Relaxed structures from a DFT study of these cases:
- MoO2Cl2 adsorbed on a full inhibitor layer of butanethiol (bound by BuSH → C4H9S* + ½ H2; 6.1 per nm²) on bare Co(0001)
- the reaction [C4H9S]* + MoO2Cl2 → Cl* + [C4H9S]MoO2Cl at a full inhibitor layer of butanethiol (bound by BuSH → C4H9S* + ½ H2; 6.1 per nm²) on bare Co(0001)
- the reaction MoO2Cl2 → MoOCl2* + O* at a full inhibitor layer of butanethiol (bound by BuSH → C4H9S* + ½ H2; 6.1 per nm²) on bare Co(0001)
- MoO2Cl2 adsorbed on a full inhibitor layer of butanethiol (bound by BuSH → C4H9S* + ½ H2; 6.1 per nm²), less one molecule per cell, on bare Co(0001)
- the reaction [C4H9S]* + MoO2Cl2 → Cl* + [C4H9S]MoO2Cl* at a full inhibitor layer of butanethiol (bound by BuSH → C4H9S* + ½ H2; 6.1 per nm²), less one molecule per cell, on bare Co(0001)

They can include metastable forms and reference structures, such as a clean host or a free molecule. Learned potentials proposed many of the starting structures, and made any amorphous part.

A slab (C32Cl2Co112H72MoO2S8, net moment 202.6 μB), relaxed in r2SCAN+rVV10 with the first 56 atoms held:
229
Lattice="13.0347 0 0 -6.5174 11.2884 0 0 0 30" pbc="T T F"
Co 3.724 0.537 6
Co 10.242 0.537 6
Co -0.466 1.344 6
Co 6.052 1.344 6
Co 1.862 2.15 6
Co 8.38 2.15 6
Co 4.19 2.957 6
Co 10.707 2.957 6
Co 0 3.763 6
Co 6.517 3.763 6
Co 2.328 4.569 6
Co 8.845 4.569 6
Co -1.862 5.375 6
Co 4.655 5.375 6
Co 0.465 6.182 6
Co 6.983 6.182 6
Co -3.724 6.988 6
Co 2.793 6.988 6
Co -1.397 7.794 6
Co 5.121 7.794 6
Co 0.931 8.601 6
Co 7.448 8.601 6
Co -3.259 9.407 6
Co 3.259 9.407 6
Co -0.931 10.213 6
Co 5.586 10.213 6
Co -5.121 11.02 6
Co 1.397 11.02 6
Co 5.121 0.269 8.001
Co 11.638 0.269 8.001
Co 0.931 1.075 8.001
Co 7.448 1.075 8.001
Co 3.259 1.881 8.001
Co 9.776 1.881 8.001
Co -0.931 2.688 8.001
Co 5.586 2.688 8.001
Co 1.397 3.494 8.001
Co 7.914 3.494 8.001
Co 3.724 4.3 8.001
Co 10.242 4.3 8.001
Co -0.465 5.107 8.001
Co 6.052 5.107 8.001
Co 1.862 5.913 8.001
Co 8.38 5.913 8.001
Co -2.328 6.719 8.001
Co 4.19 6.719 8.001
Co 0 7.526 8.001
Co 6.517 7.526 8.001
Co -4.19 8.332 8.001
Co 2.328 8.332 8.001
Co -1.862 9.138 8.001
Co 4.655 9.138 8.001
Co 0.466 9.945 8.001
Co 6.983 9.945 8.001
Co -3.724 10.751 8.001
Co 2.793 10.751 8.001
Co 10.268 0.513 10.028
Co 3.697 0.553 10.04
Co 6.043 1.364 10.046
Co 8.428 2.187 10.024
Co 10.762 2.968 10.027
Co -1.855 5.415 10.03
Co 4.67 5.372 10.048
Co 0.474 6.198 10.04
Co -3.723 6.999 10.034
Co 5.13 7.793 10.045
Co 3.274 9.405 10.048
Co 1.404 11.025 10.041
Co -0.458 1.365 10.125
Co 1.883 2.154 10.078
Co 4.221 2.967 10.125
Co 6.552 3.73 10.115
Co -0.006 3.769 10.096
Co 2.329 4.572 10.064
Co 8.829 4.564 10.057
Co 6.988 6.194 10.053
Co 2.793 6.993 10.056
Co -1.41 7.825 10.068
Co 0.924 8.62 10.059
Co 7.44 8.601 10.064
Co -3.253 9.408 10.091
Co -0.919 10.214 10.071
Co 5.608 10.202 10.069
Co -5.125 11.026 10.077
Co 5.121 0.266 11.936
Co 7.502 1.151 11.867
Co 9.863 1.815 11.898
Co 10.251 4.347 11.898
Co 11.65 0.233 12.024
Co 0.974 1.069 12.033
Co 1.39 3.488 12.005
Co 3.721 4.326 12.012
Co 6.044 5.033 11.952
Co -0.435 5.149 11.989
Co 1.841 5.947 12.017
Co 8.423 5.933 11.986
Co 4.173 6.717 11.992
Co -2.354 6.759 11.996
Co 6.492 7.482 12.036
Co -0.038 7.551 11.974
Co -4.255 8.331 11.999
Co 2.292 8.352 11.951
Co 4.625 9.083 11.995
Co 7.013 9.963 12.043
Co 2.793 10.743 11.979
Co -3.71 10.76 12.02
Co 3.312 1.887 12.067
Co -1.825 9.218 12.143
Co 0.489 9.997 12.081
Co -0.96 2.721 12.24
Co 5.606 2.665 12.305
Co 8.008 3.523 12.431
O 7.165 2.083 13.453
S 10.044 3.196 13.73
S -0.973 6.496 13.735
S 0.615 2.452 13.817
S 3.154 5.824 13.79
S 7.077 6.064 13.753
S -3.439 9.253 13.832
S 5.588 9.898 13.811
Cl 1.85 10.062 14.098
Mo 6.279 0.311 14.237
S 4.416 1.91 14.167
H 10.574 0.194 14.863
H -0.495 8.506 14.944
H 2.878 0.066 15.009
H 3.01 7.892 15.02
H -5.167 10.444 14.988
H 0.581 4.441 15.142
O -1.1 10.439 15.111
C 5.027 11.069 15.142
H 12.282 0.587 15.166
H 9.87 5.081 15.166
C 3.499 6.941 15.237
H 4.579 7.108 15.233
H 0.745 7.263 15.203
C -0.328 7.457 15.175
C -4.092 10.374 15.167
C 1.027 3.457 15.317
H 2.111 3.57 15.305
H 4.279 4.052 15.26
C 10.34 4.105 15.312
H 8.567 7.039 15.339
H 7.009 7.88 15.303
H 5.872 3.29 15.444
H -1.616 4.252 15.359
C 7.484 6.896 15.358
C 4.795 3.123 15.503
Cl 7.348 1.073 16.326
H -2.106 7.214 16.344
H 8.713 3.201 16.366
H 4.244 9.491 16.36
H 10.211 2.345 16.524
H -0.546 2.64 16.533
C 9.787 3.354 16.495
H 5.948 5.924 16.514
H 1.939 6.129 16.48
C 3.015 6.327 16.537
C -1.025 7.072 16.462
C -3.767 9.829 16.545
C 4.971 10.302 16.451
C 0.537 2.791 16.586
H 7.503 5.122 16.582
C 7.026 6.109 16.57
H -2.684 9.728 16.643
H 5.944 9.829 16.634
H 0.982 1.793 16.661
H 3.491 5.354 16.688
H -0.871 6.009 16.68
H -4.2 8.833 16.667
C 4.397 2.524 16.839
H 4.727 1.481 16.873
H 3.306 2.518 16.932
H -0.715 8.972 17.424
H 10.092 0.266 17.497
H 2.652 0.455 17.515
H 11.766 0.79 17.629
C -0.526 7.914 17.633
H 2.807 8.187 17.595
C -4.291 10.745 17.649
H -5.378 10.856 17.556
C 4.601 11.195 17.632
C 3.304 7.221 17.739
H 0.562 7.817 17.708
C 0.877 3.594 17.84
C 10.056 4.062 17.818
H 0.375 4.568 17.798
H 9.607 5.062 17.8
H 4.378 7.437 17.78
H 6.9 7.864 17.811
H 6.11 3.23 17.896
H 1.948 3.815 17.857
H -1.902 4.223 17.944
C 7.356 6.866 17.857
H 8.438 7.033 17.903
C 5.023 3.257 18.019
H 4.734 4.313 18.003
H 8.444 3.066 18.872
C -1.175 7.499 18.946
H -2.262 7.596 18.892
C 9.512 3.263 18.996
H 4.066 9.621 19.031
C -3.942 10.232 19.04
C 4.736 10.481 18.971
H 10.005 2.29 19.065
H -0.589 2.665 19.147
C 0.485 2.86 19.115
H 5.813 6.039 19.141
C 6.899 6.151 19.12
H 1.773 6.414 19.051
C 2.85 6.599 19.054
H 5.758 10.118 19.121
H 0.996 1.895 19.178
H 7.336 5.153 19.187
H 3.345 5.64 19.231
H -0.952 6.453 19.182
H -4.375 9.243 19.217
H -2.859 10.145 19.159
H 4.964 1.591 19.394
C 4.635 2.632 19.351
H 3.55 2.645 19.494
H -0.827 8.112 19.779
H -4.311 10.902 19.82
H 4.495 11.147 19.802
H 9.659 3.786 19.942
H 3.074 7.251 19.9
H 0.747 3.438 20.004
H 7.193 6.708 20.013
H 5.089 3.163 20.191

A slab (C32Cl2Co112H72MoO2S8, net moment 200.9 μB), relaxed in r2SCAN+rVV10 with the first 56 atoms held:
229
Lattice="13.0347 0 0 -6.5174 11.2884 0 0 0 30" pbc="T T F"
Co 3.724 0.537 6
Co 10.242 0.537 6
Co -0.466 1.344 6
Co 6.052 1.344 6
Co 1.862 2.15 6
Co 8.38 2.15 6
Co 4.19 2.957 6
Co 10.707 2.957 6
Co 0 3.763 6
Co 6.517 3.763 6
Co 2.328 4.569 6
Co 8.845 4.569 6
Co -1.862 5.375 6
Co 4.655 5.375 6
Co 0.465 6.182 6
Co 6.983 6.182 6
Co -3.724 6.988 6
Co 2.793 6.988 6
Co -1.397 7.794 6
Co 5.121 7.794 6
Co 0.931 8.601 6
Co 7.448 8.601 6
Co -3.259 9.407 6
Co 3.259 9.407 6
Co -0.931 10.213 6
Co 5.586 10.213 6
Co -5.121 11.02 6
Co 1.397 11.02 6
Co 5.121 0.269 8.001
Co 11.638 0.269 8.001
Co 0.931 1.075 8.001
Co 7.448 1.075 8.001
Co 3.259 1.881 8.001
Co 9.776 1.881 8.001
Co -0.931 2.688 8.001
Co 5.586 2.688 8.001
Co 1.397 3.494 8.001
Co 7.914 3.494 8.001
Co 3.724 4.3 8.001
Co 10.242 4.3 8.001
Co -0.465 5.107 8.001
Co 6.052 5.107 8.001
Co 1.862 5.913 8.001
Co 8.38 5.913 8.001
Co -2.328 6.719 8.001
Co 4.19 6.719 8.001
Co 0 7.526 8.001
Co 6.517 7.526 8.001
Co -4.19 8.332 8.001
Co 2.328 8.332 8.001
Co -1.862 9.138 8.001
Co 4.655 9.138 8.001
Co 0.466 9.945 8.001
Co 6.983 9.945 8.001
Co -3.724 10.751 8.001
Co 2.793 10.751 8.001
Co 10.253 0.538 10.036
Co 0.002 3.766 10.042
Co 6.534 3.767 10.034
Co 0.456 6.182 10.04
Co -3.732 6.992 10.023
Co -1.404 7.816 10.039
Co 5.129 7.798 10.008
Co 7.433 8.621 10.042
Co -3.254 9.414 10.049
Co 3.748 0.562 10.066
Co 6.058 1.342 10.084
Co -0.458 1.35 10.075
Co 1.869 2.153 10.057
Co 8.387 2.152 10.072
Co 4.205 2.982 10.084
Co 10.714 2.983 10.082
Co 2.342 4.559 10.079
Co 8.861 4.581 10.089
Co -1.881 5.375 10.094
Co 4.651 5.363 10.055
Co 6.988 6.191 10.063
Co 2.786 6.989 10.059
Co 0.937 8.598 10.099
Co 3.246 9.388 10.07
Co -0.919 10.229 10.119
Co 5.594 10.207 10.06
Co -5.113 11.032 10.059
Co 1.407 11.021 10.067
Co 6.062 5.112 11.946
Co 4.245 6.744 11.93
Co -4.228 8.35 11.921
Co 11.649 0.258 11.994
Co 0.986 1.071 12.026
Co 3.265 1.912 11.966
Co 9.848 1.854 11.973
Co -0.919 2.689 12.011
Co 5.608 2.707 12.024
Co 1.357 3.477 12.014
Co 7.878 3.51 11.986
Co -0.466 5.113 11.989
Co 1.787 5.864 11.98
Co 8.396 5.963 12.021
Co -2.367 6.785 11.974
Co -0.072 7.512 11.98
Co 6.517 7.555 11.997
Co -1.934 9.147 12.03
Co 4.629 9.115 11.987
Co 7.032 9.993 12.028
Co 2.86 10.734 11.979
Co -3.708 10.765 11.965
Co 5.11 0.279 12.133
Co 7.443 1.1 12.057
Co 2.341 8.276 12.108
Co 0.468 9.935 12.065
Co 10.2 4.268 12.239
Co 3.705 4.372 12.174
O 1.665 11.149 13.409
S 9.082 2.945 13.742
S -1.699 5.676 13.732
S 3.127 6.317 13.738
S 0.412 2.331 13.801
S 7.203 6.512 13.846
S 5.519 10.061 13.766
S 4.408 3.04 13.86
Cl 0.697 8.47 13.956
S -2.105 10.431 13.957
Mo 0.112 11.193 14.512
H -4.3 10.625 14.926
H 11.471 0.802 14.975
H -4.151 7.795 15.022
H 3.227 8.368 15.016
H 3.154 0.844 15.054
H 6.285 3.831 15.118
H 1.03 4.291 15.067
H 4.973 5.022 15.107
H 7.289 8.583 15.068
H 3.667 10.861 15.073
C 4.745 11.031 15.148
O 6.394 1.411 15.216
H 2.196 2.981 15.245
H 0.051 6.262 15.244
C 3.543 7.346 15.232
C 7.816 7.633 15.19
C -3.334 11.051 15.212
C 1.132 3.221 15.255
C 5.212 3.969 15.255
H 4.636 7.318 15.275
C 9.552 3.495 15.438
C -0.991 5.989 15.413
H 10.64 3.404 15.46
H 9.284 4.554 15.487
H -1.687 7.995 15.563
H -1.033 5.03 15.931
H -2.789 6.796 16.242
C -1.735 7.077 16.157
H 9.153 1.619 16.412
H 7.808 2.725 16.431
H 1.803 6.886 16.387
C 8.894 2.677 16.528
C 0.457 2.775 16.539
H -0.627 2.925 16.468
C 2.891 6.799 16.482
C 7.508 6.997 16.534
H 5.208 9.448 16.521
C 5.327 10.536 16.457
H 6.408 10.727 16.459
C 4.735 3.453 16.596
H 3.116 5.732 16.588
H 7.998 6.017 16.606
H 6.433 6.789 16.582
Cl 0.899 10.224 16.587
C -2.899 10.685 16.615
H 0.601 1.696 16.665
H 4.94 2.381 16.667
H 3.651 3.577 16.665
H -2.946 9.6 16.743
H -1.85 10.966 16.765
H -0.071 7.408 17.481
H -4.799 11.116 17.544
H 11.325 0.984 17.618
H 2.853 1.166 17.564
C -1.159 7.321 17.554
H 3.067 8.604 17.631
H 7.456 8.849 17.631
H 3.603 10.997 17.644
C 2.774 0.08 17.687
H 6.48 4.12 17.669
H 0.797 4.584 17.663
H 5.134 5.235 17.745
C 3.346 7.55 17.73
C 7.903 7.854 17.732
H -4.047 8.004 17.733
C 4.681 11.185 17.675
H 2.077 3.407 17.805
C 0.989 3.51 17.766
C 5.391 4.171 17.772
H 4.441 7.519 17.787
C 9.311 3.169 17.91
H -1.497 8.298 17.911
H 10.404 3.146 17.992
H 9.026 4.223 18.018
H -1.277 5.248 18.219
C -1.551 6.247 18.561
H -2.631 6.247 18.727
H 8.989 1.297 18.953
C 8.689 2.344 19.028
H 7.6 2.373 18.97
H 1.659 7.027 18.986
C 2.75 6.971 19.005
C 5.265 10.664 18.982
H 6.343 10.842 19.032
C 0.396 2.985 19.066
H -0.692 3.079 19.078
C 4.97 3.572 19.108
H 3.026 5.919 19.124
H 6.384 7.12 19.098
C 7.471 7.227 19.051
H 5.106 9.587 19.078
C -3.304 10.971 19.09
H 0.634 1.927 19.198
H 5.232 2.512 19.158
H 7.901 6.229 19.172
H -3.43 9.897 19.248
H -2.248 11.204 19.245
H 3.889 3.647 19.252
H -1.066 6.407 19.527
H 4.808 11.15 19.846
H 2.637 0.205 19.855
H 0.785 3.528 19.93
H 5.453 4.077 19.947
H 3.094 7.511 19.889
H 7.783 7.833 19.905
H 8.985 2.715 20.012

A slab (C28ClCo112H63S7, net moment 201.2 μB), relaxed in r2SCAN+rVV10 with the first 56 atoms held:
211
Lattice="13.0347 0 0 -6.5174 11.2884 0 0 0 30" pbc="T T F"
Co 3.724 0.537 6
Co 10.242 0.537 6
Co -0.466 1.344 6
Co 6.052 1.344 6
Co 1.862 2.15 6
Co 8.38 2.15 6
Co 4.19 2.957 6
Co 10.707 2.957 6
Co 0 3.763 6
Co 6.517 3.763 6
Co 2.328 4.569 6
Co 8.845 4.569 6
Co -1.862 5.375 6
Co 4.655 5.375 6
Co 0.465 6.182 6
Co 6.983 6.182 6
Co -3.724 6.988 6
Co 2.793 6.988 6
Co -1.397 7.794 6
Co 5.121 7.794 6
Co 0.931 8.601 6
Co 7.448 8.601 6
Co -3.259 9.407 6
Co 3.259 9.407 6
Co -0.931 10.213 6
Co 5.586 10.213 6
Co -5.121 11.02 6
Co 1.397 11.02 6
Co 5.121 0.269 8.001
Co 11.638 0.269 8.001
Co 0.931 1.075 8.001
Co 7.448 1.075 8.001
Co 3.259 1.881 8.001
Co 9.776 1.881 8.001
Co -0.931 2.688 8.001
Co 5.586 2.688 8.001
Co 1.397 3.494 8.001
Co 7.914 3.494 8.001
Co 3.724 4.3 8.001
Co 10.242 4.3 8.001
Co -0.465 5.107 8.001
Co 6.052 5.107 8.001
Co 1.862 5.913 8.001
Co 8.38 5.913 8.001
Co -2.328 6.719 8.001
Co 4.19 6.719 8.001
Co 0 7.526 8.001
Co 6.517 7.526 8.001
Co -4.19 8.332 8.001
Co 2.328 8.332 8.001
Co -1.862 9.138 8.001
Co 4.655 9.138 8.001
Co 0.466 9.945 8.001
Co 6.983 9.945 8.001
Co -3.724 10.751 8.001
Co 2.793 10.751 8.001
Co 3.728 0.55 10.042
Co 10.255 0.543 10.039
Co 6.059 1.357 10.03
Co 0.008 3.779 10.048
Co 6.541 3.777 10.023
Co -3.711 6.994 10.048
Co 5.129 7.785 10.036
Co -3.256 9.409 10.032
Co 3.258 9.388 10.041
Co 1.399 11.02 10.032
Co -0.463 1.346 10.084
Co 1.862 2.148 10.054
Co 8.401 2.169 10.06
Co 4.189 2.975 10.102
Co 10.724 2.969 10.065
Co 2.356 4.564 10.111
Co 8.858 4.592 10.07
Co -1.863 5.388 10.094
Co 4.65 5.358 10.089
Co 0.471 6.21 10.097
Co 6.995 6.195 10.069
Co 2.784 6.991 10.07
Co -1.374 7.801 10.093
Co 0.926 8.608 10.112
Co 7.435 8.61 10.062
Co -0.924 10.225 10.055
Co 5.594 10.202 10.07
Co -5.128 11.021 10.061
Co 7.461 1.078 11.924
Co -4.207 8.371 11.948
Co -3.706 10.746 11.943
Co 2.791 10.764 11.914
Co 5.124 0.293 11.964
Co 11.618 0.251 12.011
Co 0.968 1.055 12.025
Co 3.243 1.849 11.995
Co 9.823 1.852 12.011
Co -0.919 2.696 12.012
Co 5.68 2.689 11.974
Co 1.373 3.457 12.01
Co 7.918 3.523 12.009
Co 10.201 4.264 12.047
Co -0.444 5.09 11.995
Co 6.069 5.099 11.954
Co 1.848 5.89 12.026
Co 8.407 5.969 12.038
Co 4.187 6.726 11.98
Co -2.377 6.77 12.034
Co 6.507 7.533 12.03
Co 2.336 8.355 12.04
Co 4.613 9.104 11.988
Co -1.887 9.183 11.959
Co 0.444 10.006 12.021
Co 7.02 9.98 12.05
Co -0.039 7.535 12.188
Co 3.762 4.298 12.277
S 4.442 2.609 13.736
S -1.1 6.257 13.748
S 0.356 2.287 13.807
S 9.114 2.945 13.81
S 3.196 5.95 13.81
S 5.497 10.016 13.781
S 7.186 6.399 13.87
Cl 1.171 9.021 13.988
H 11.374 0.797 14.9
H 2.153 3.477 14.919
H -4.26 7.91 14.882
H -1.96 3.643 15.015
H 9.847 4.931 14.979
C 10.011 3.864 15.146
H 0.59 4.272 15.13
H 4.895 7.009 15.123
H 3.4 7.967 15.074
H -1.437 8.689 15.146
H 3.623 10.811 15.056
C 4.694 11.028 15.12
C 1.104 3.308 15.162
C 3.809 6.968 15.236
C 7.78 7.568 15.179
H 7.103 8.424 15.157
C 4.992 3.032 15.444
H 5.574 3.955 15.352
H 6.736 1.787 15.51
C -0.66 6.721 15.481
H 0.419 6.895 15.476
H 5.247 0.956 15.943
C -1.435 7.939 15.944
H 4.081 3.233 16.013
C 5.793 1.9 16.059
H -0.882 5.836 16.084
H -2.478 7.651 16.113
C 5.295 10.616 16.449
H 6.367 10.849 16.445
H 1.5 1.665 16.486
C 0.917 2.594 16.487
C 9.501 3.418 16.502
C 7.773 6.891 16.538
H -0.133 2.293 16.59
H 9.525 2.324 16.561
H 8.451 3.714 16.605
H 8.528 6.097 16.565
H 2.3 6.211 16.567
C 3.382 6.382 16.565
H 5.215 9.528 16.557
H 3.85 5.402 16.703
H 6.806 6.39 16.685
H 0.17 8.892 17.006
C -0.852 8.553 17.216
C 6.07 2.152 17.539
H -1.664 3.732 17.52
H -1.43 9.451 17.459
H 7.891 0.988 17.617
H 11.243 1.086 17.553
H 2.366 3.736 17.607
C 10.317 4.011 17.646
H 0.748 4.398 17.648
H -2.746 5.106 17.585
H 3.261 8.261 17.608
H -4.057 8.364 17.553
H 7.256 8.667 17.631
H 3.553 11.074 17.628
C 4.628 11.287 17.645
H 6.556 3.127 17.658
C 1.31 3.456 17.684
C 3.751 7.288 17.736
H 4.829 7.484 17.72
C 8.007 7.872 17.683
H 6.45 0.089 18.084
H 5.119 2.218 18.079
C 6.941 1.063 18.151
H -0.242 6.725 18.23
C -0.856 7.611 18.414
H -1.87 7.268 18.639
C 1.052 2.752 19.009
C 9.824 3.555 19.012
C 7.946 7.194 19.045
C 5.231 10.824 18.965
H 6.301 11.044 19.002
H 1.626 1.825 19.075
H -0.004 2.492 19.116
H 9.898 2.468 19.11
H 8.698 6.404 19.126
H 2.281 6.5 19.121
C 3.358 6.681 19.076
H 5.112 9.744 19.089
H 7.16 1.261 19.202
H 8.775 3.825 19.158
H 3.858 5.721 19.23
H 6.968 6.731 19.205
H -0.464 8.101 19.307
H 11.277 0.025 19.819
H 10.403 4.006 19.821
H 1.33 3.38 19.858
H 3.622 7.334 19.909
H 8.117 7.903 19.858
